Relaxed structures from a DFT study of Y on Hf's site next to interstitial H in HfO2 (P21/c)

They can include metastable forms, forms that only their symmetry keeps from distorting, and reference structures, such as a clean host or a free molecule. Many lattices were held, and may come from another functional. Learned potentials proposed many of the starting structures, and made any amorphous part.

A supercell with the defect (1 H, 31 Hf, 64 O and 1 Y atoms), relaxed in r2SCAN:
97
Lattice="1.7293 0 -10.4475 9.3624 0 5.2101 -5.1136 -10.3633 0.0068" pbc="T T T"
O -1.279 -8.64 -9.626
Hf 0.425 -2.416 -9.3
Hf -2.491 -10.14 -8.922
O 4.345 -0.862 -8.661
O -0.761 -6.036 -8.643
O 0.986 -9.024 -7.953
O 1.048 -3.856 -7.935
O 1.546 -6.517 -7.724
O 1.541 -1.35 -7.718
O -1.77 -9.52 -7.012
O 3.346 -4.339 -7.016
Hf 5.064 -5.434 -6.752
Hf 5.084 -0.205 -6.771
Hf -0.03 -5.407 -6.737
Hf 2.159 -7.994 -6.309
Hf 7.139 -2.86 -6.317
Hf 2.2 -2.805 -6.302
O 3.92 -6.955 -6.055
O -1.193 -6.926 -6.039
O 3.936 -1.744 -6.045
O 0.606 -9.12 -5.32
O 5.799 -9.013 -5.258
O 0.63 -3.929 -5.333
O 5.672 -3.944 -5.324
O 1.098 -6.431 -5.105
O 6.228 -6.41 -5.121
O 6.243 -1.269 -5.137
O 1.124 -1.237 -5.149
O -2.182 -8.626 -4.41
O 2.914 -8.611 -4.396
O 2.912 -3.42 -4.388
O 8.003 -3.44 -4.412
Hf -0.439 -2.356 -4.17
Hf -0.46 -7.558 -4.132
Hf 4.66 -7.555 -4.135
Hf 4.645 -2.363 -4.124
Hf -3.348 -10.147 -3.699
Hf 1.759 -10.146 -3.707
Hf 1.748 -4.957 -3.693
Hf 6.87 -4.969 -3.69
O 8.632 -0.836 -3.531
O -1.637 -6.046 -3.417
O 3.489 -6.007 -3.449
O 3.515 -0.827 -3.443
O 0.192 -9.02 -2.714
O 5.291 -9.031 -2.715
O 0.148 -3.842 -2.71
O 5.298 -3.837 -2.714
O 0.762 -1.383 -2.575
O 0.682 -6.515 -2.5
O 5.785 -6.522 -2.508
O 5.806 -1.332 -2.517
O -2.614 -9.511 -1.778
O 2.493 -9.528 -1.804
O 2.479 -4.327 -1.793
O 7.6 -4.344 -1.792
Hf 9.35 -0.21 -1.552
Hf -0.879 -5.413 -1.527
Hf 4.219 -5.389 -1.536
Hf 4.23 -0.207 -1.529
Hf 1.336 -7.995 -1.086
Hf 6.434 -7.993 -1.093
Hf 1.324 -2.791 -1.093
Hf 6.441 -2.807 -1.093
O 8.198 -1.769 -0.897
O -2.051 -6.899 -0.806
O 3.064 -6.92 -0.839
O 3.053 -1.734 -0.828
O -0.232 -9.105 -0.11
O 4.865 -9.11 -0.126
O -0.27 -3.93 -0.106
O 4.86 -3.93 -0.105
O 0.265 -6.435 0.103
O 5.37 -6.43 0.099
O 5.349 -1.262 0.088
O 0.248 -1.305 0.165
O 2.073 -8.624 0.819
O 2.061 -3.463 0.811
O 7.185 -3.455 0.794
Hf -1.313 -7.556 1.096
Hf 3.808 -7.542 1.069
Hf 3.78 -2.375 1.068
Hf 0.893 -10.152 1.516
Hf 0.898 -4.974 1.522
Hf 6.008 -4.958 1.517
O 7.712 -0.876 1.674
O 2.616 -6.048 1.79
O 4.521 -8.946 2.461
O 4.402 -3.86 2.509
O 4.933 -6.48 2.722
O 4.91 -1.366 2.705
O 1.482 -9.54 3.426
O 6.74 -4.295 3.417
Y 8.513 -0.118 3.674
H 7.719 -2.707 3.783
Hf 5.598 -7.963 4.139
O 7.34 -1.959 4.284

A supercell with the defect (1 H, 31 Hf, 64 O and 1 Y atoms), relaxed in HSE06:
97
Lattice="1.7293 0 -10.4475 9.3624 0 5.2101 -5.1136 -10.3633 0.0068" pbc="T T T"
O -1.266 -8.659 -9.647
Hf 0.423 -2.417 -9.299
Hf -2.488 -10.138 -8.924
O -0.774 -6.057 -8.623
O 4.332 -0.879 -8.644
O 0.995 -9.028 -7.961
O 1.059 -3.859 -7.945
O 1.535 -6.516 -7.716
O 1.53 -1.351 -7.711
O -1.759 -9.501 -7.032
O 3.357 -4.322 -7.034
Hf 5.059 -5.434 -6.752
Hf 5.079 -0.205 -6.773
Hf -0.034 -5.409 -6.736
Hf 2.164 -7.996 -6.31
Hf 7.14 -2.861 -6.317
Hf 2.204 -2.806 -6.301
O -1.206 -6.907 -6.019
O 3.907 -6.933 -6.034
O 3.924 -1.726 -6.026
O 0.618 -9.119 -5.328
O 5.808 -9.011 -5.266
O 0.642 -3.928 -5.341
O 5.68 -3.942 -5.333
O 1.086 -6.433 -5.096
O 6.217 -6.41 -5.113
O 6.234 -1.273 -5.129
O 1.113 -1.238 -5.143
O -2.17 -8.646 -4.429
O 2.928 -8.632 -4.417
O 8.012 -3.458 -4.429
O 2.924 -3.438 -4.405
Hf -0.444 -2.355 -4.17
Hf -0.466 -7.558 -4.131
Hf 4.657 -7.555 -4.137
Hf 4.641 -2.363 -4.124
Hf -3.343 -10.148 -3.699
Hf 1.763 -10.145 -3.706
Hf 1.752 -4.957 -3.692
Hf 6.875 -4.969 -3.689
O 8.621 -0.855 -3.513
O -1.65 -6.064 -3.397
O 3.476 -6.027 -3.429
O 3.504 -0.846 -3.424
O 0.202 -9.023 -2.722
O 5.301 -9.035 -2.723
O 0.159 -3.846 -2.719
O 5.308 -3.84 -2.721
O 0.753 -1.38 -2.57
O 0.671 -6.514 -2.492
O 5.774 -6.521 -2.501
O 5.796 -1.331 -2.51
O -2.601 -9.492 -1.797
O 2.504 -9.51 -1.823
O 2.49 -4.309 -1.81
O 7.612 -4.327 -1.81
Hf 9.347 -0.211 -1.553
Hf -0.883 -5.412 -1.526
Hf 4.215 -5.391 -1.536
Hf 4.227 -0.208 -1.529
Hf 1.34 -7.996 -1.087
Hf 6.437 -7.994 -1.092
Hf 1.327 -2.791 -1.095
Hf 6.445 -2.809 -1.092
O 8.187 -1.752 -0.88
O -2.063 -6.88 -0.785
O 3.053 -6.902 -0.82
O 3.039 -1.715 -0.81
O -0.219 -9.103 -0.118
O 4.876 -9.108 -0.134
O -0.26 -3.926 -0.115
O 4.87 -3.928 -0.112
O 0.253 -6.437 0.111
O 5.359 -6.432 0.107
O 5.337 -1.263 0.095
O 0.236 -1.303 0.17
O 2.086 -8.642 0.797
O 2.071 -3.479 0.791
O 7.196 -3.474 0.775
Hf -1.317 -7.556 1.097
Hf 3.805 -7.543 1.069
Hf 3.775 -2.373 1.068
Hf 0.899 -10.15 1.515
Hf 0.903 -4.974 1.521
Hf 6.012 -4.957 1.518
O 7.7 -0.895 1.694
O 2.605 -6.066 1.807
O 4.529 -8.949 2.455
O 4.414 -3.859 2.503
O 4.922 -6.479 2.73
O 4.899 -1.362 2.715
O 1.503 -9.511 3.399
O 6.752 -4.276 3.4
Y 8.514 -0.117 3.67
H 7.709 -2.695 3.8
Hf 5.603 -7.964 4.138
O 7.334 -1.947 4.297

A supercell with the defect (1 H, 31 Hf, 64 O and 1 Y atoms), relaxed in PBEsol:
97
Lattice="1.7293 0 -10.4475 9.3624 0 5.2101 -5.1136 -10.3633 0.0068" pbc="T T T"
O -1.277 -8.641 -9.629
Hf 0.427 -2.41 -9.301
Hf -2.494 -10.135 -8.924
O 4.343 -0.861 -8.66
O -0.764 -6.037 -8.641
O 0.988 -9.022 -7.951
O 1.05 -3.855 -7.934
O 1.546 -6.517 -7.725
O 1.542 -1.35 -7.72
O -1.768 -9.518 -7.015
O 3.349 -4.337 -7.018
Hf 5.066 -5.438 -6.751
Hf 5.085 -0.208 -6.771
Hf -0.028 -5.411 -6.737
Hf 2.158 -8 -6.311
Hf 7.135 -2.857 -6.317
Hf 2.197 -2.81 -6.303
O 3.916 -6.953 -6.053
O -1.196 -6.924 -6.037
O 3.934 -1.744 -6.044
O 0.606 -9.12 -5.319
O 5.797 -9.018 -5.262
O 0.631 -3.929 -5.332
O 5.672 -3.946 -5.322
O 1.098 -6.43 -5.106
O 6.226 -6.41 -5.123
O 6.242 -1.267 -5.137
O 1.123 -1.236 -5.15
O -2.18 -8.627 -4.412
O 2.916 -8.612 -4.399
O 2.915 -3.421 -4.39
O 8.004 -3.439 -4.415
Hf -0.437 -2.35 -4.167
Hf -0.459 -7.553 -4.131
Hf 4.662 -7.551 -4.136
Hf 4.647 -2.358 -4.123
Hf -3.351 -10.142 -3.699
Hf 1.756 -10.14 -3.706
Hf 1.747 -4.952 -3.693
Hf 6.868 -4.963 -3.691
O 8.629 -0.838 -3.525
O -1.64 -6.047 -3.413
O 3.486 -6.008 -3.446
O 3.511 -0.827 -3.44
O 0.192 -9.019 -2.713
O 5.291 -9.03 -2.715
O 0.151 -3.841 -2.709
O 5.298 -3.836 -2.713
O 0.76 -1.38 -2.575
O 0.683 -6.516 -2.502
O 5.785 -6.523 -2.51
O 5.805 -1.332 -2.518
O -2.611 -9.508 -1.782
O 2.496 -9.526 -1.806
O 2.482 -4.325 -1.794
O 7.602 -4.343 -1.795
Hf 9.352 -0.216 -1.552
Hf -0.874 -5.418 -1.526
Hf 4.221 -5.394 -1.536
Hf 4.233 -0.211 -1.528
Hf 1.335 -8 -1.087
Hf 6.431 -7.997 -1.094
Hf 1.32 -2.795 -1.094
Hf 6.439 -2.811 -1.093
O 8.195 -1.767 -0.893
O -2.056 -6.894 -0.802
O 3.062 -6.919 -0.836
O 3.05 -1.732 -0.827
O -0.232 -9.104 -0.108
O 4.865 -9.11 -0.124
O -0.267 -3.931 -0.104
O 4.861 -3.93 -0.104
O 0.264 -6.435 0.101
O 5.37 -6.428 0.097
O 5.349 -1.26 0.087
O 0.248 -1.302 0.162
O 2.075 -8.624 0.816
O 2.064 -3.462 0.808
O 7.188 -3.456 0.791
Hf -1.311 -7.549 1.096
Hf 3.811 -7.538 1.07
Hf 3.782 -2.369 1.068
Hf 0.891 -10.145 1.516
Hf 0.896 -4.969 1.521
Hf 6.007 -4.951 1.516
O 7.71 -0.875 1.677
O 2.614 -6.049 1.792
O 4.518 -8.949 2.465
O 4.406 -3.86 2.51
O 4.934 -6.482 2.72
O 4.909 -1.364 2.704
O 1.49 -9.541 3.424
O 6.753 -4.281 3.413
Y 8.515 -0.129 3.671
H 7.695 -2.761 3.795
Hf 5.594 -7.969 4.138
O 7.347 -1.966 4.285

A supercell with the defect (1 H, 31 Hf, 64 O and 1 Y atoms), relaxed in RPBE:
97
Lattice="1.7293 0 -10.4475 9.3624 0 5.2101 -5.1136 -10.3633 0.0068" pbc="T T T"
O -1.307 -8.598 -9.585
Hf 0.426 -2.411 -9.303
Hf -2.497 -10.141 -8.922
O -0.734 -5.993 -8.682
O 4.369 -0.823 -8.7
O 0.976 -9.016 -7.941
O 1.034 -3.848 -7.922
O 1.562 -6.522 -7.735
O 1.557 -1.352 -7.729
O -1.794 -9.56 -6.975
O 3.181 -9.602 -6.97
O 3.32 -4.381 -6.976
Hf 5.066 -5.436 -6.753
Hf 5.088 -0.205 -6.771
Hf -0.025 -5.407 -6.739
Hf 2.159 -7.999 -6.31
Hf 7.134 -2.858 -6.315
Hf 2.196 -2.805 -6.301
O -1.167 -6.965 -6.078
O 3.95 -7.004 -6.098
O 3.962 -1.785 -6.083
O 0.59 -9.125 -5.309
O 5.781 -9.027 -5.254
O 5.659 -3.951 -5.312
O 0.615 -3.934 -5.321
O 1.14 -1.232 -5.158
O 1.116 -6.427 -5.117
O 6.243 -6.408 -5.131
O 6.254 -1.262 -5.144
O -2.207 -8.586 -4.372
O 2.886 -8.568 -4.355
O 2.886 -3.38 -4.351
O 7.983 -3.399 -4.38
Hf -0.434 -2.352 -4.17
Hf -0.455 -7.558 -4.134
Hf 4.661 -7.556 -4.136
Hf 4.646 -2.361 -4.123
Hf -3.354 -10.145 -3.696
Hf 1.757 -10.145 -3.706
Hf 1.745 -4.957 -3.692
Hf 6.868 -4.967 -3.689
O 8.656 -0.798 -3.566
O -1.61 -6.006 -3.455
O 3.515 -5.966 -3.49
O 3.538 -0.786 -3.479
O 0.177 -9.015 -2.702
O 5.276 -9.024 -2.706
O 0.131 -3.832 -2.698
O 5.283 -3.83 -2.703
O 0.771 -1.381 -2.579
O 0.698 -6.519 -2.511
O 5.8 -6.525 -2.519
O 5.821 -1.335 -2.526
O 2.469 -9.565 -1.767
O 2.453 -4.366 -1.756
O 7.574 -4.383 -1.755
O -2.641 -9.55 -1.739
Hf 9.352 -0.21 -1.552
Hf -0.875 -5.416 -1.528
Hf 4.223 -5.389 -1.538
Hf 4.233 -0.206 -1.529
Hf 1.333 -7.995 -1.084
Hf 6.432 -7.992 -1.092
Hf 1.32 -2.789 -1.092
Hf 6.439 -2.804 -1.091
O 3.09 -6.959 -0.878
O 3.079 -1.774 -0.867
O 8.224 -1.808 -0.935
O -2.026 -6.94 -0.845
O -0.248 -9.109 -0.097
O 4.85 -9.114 -0.114
O -0.285 -3.936 -0.094
O 4.847 -3.934 -0.096
O 0.281 -6.43 0.091
O 5.384 -6.424 0.087
O 0.257 -1.298 0.149
O 5.365 -1.256 0.08
O 2.036 -3.423 0.848
O 7.162 -3.412 0.832
O 2.046 -8.583 0.861
Hf -1.309 -7.554 1.094
Hf 3.812 -7.542 1.068
Hf 3.784 -2.375 1.067
Hf 0.891 -10.153 1.521
Hf 0.893 -4.973 1.523
Hf 6.006 -4.956 1.517
O 7.745 -0.825 1.634
O 2.641 -6.008 1.753
O 4.502 -8.945 2.473
O 4.384 -3.858 2.517
O 4.949 -6.486 2.711
O 4.925 -1.373 2.693
O 6.719 -4.33 3.452
Y 8.511 -0.121 3.673
H 7.731 -2.752 3.764
Hf 5.59 -7.965 4.14
O 7.358 -1.981 4.244
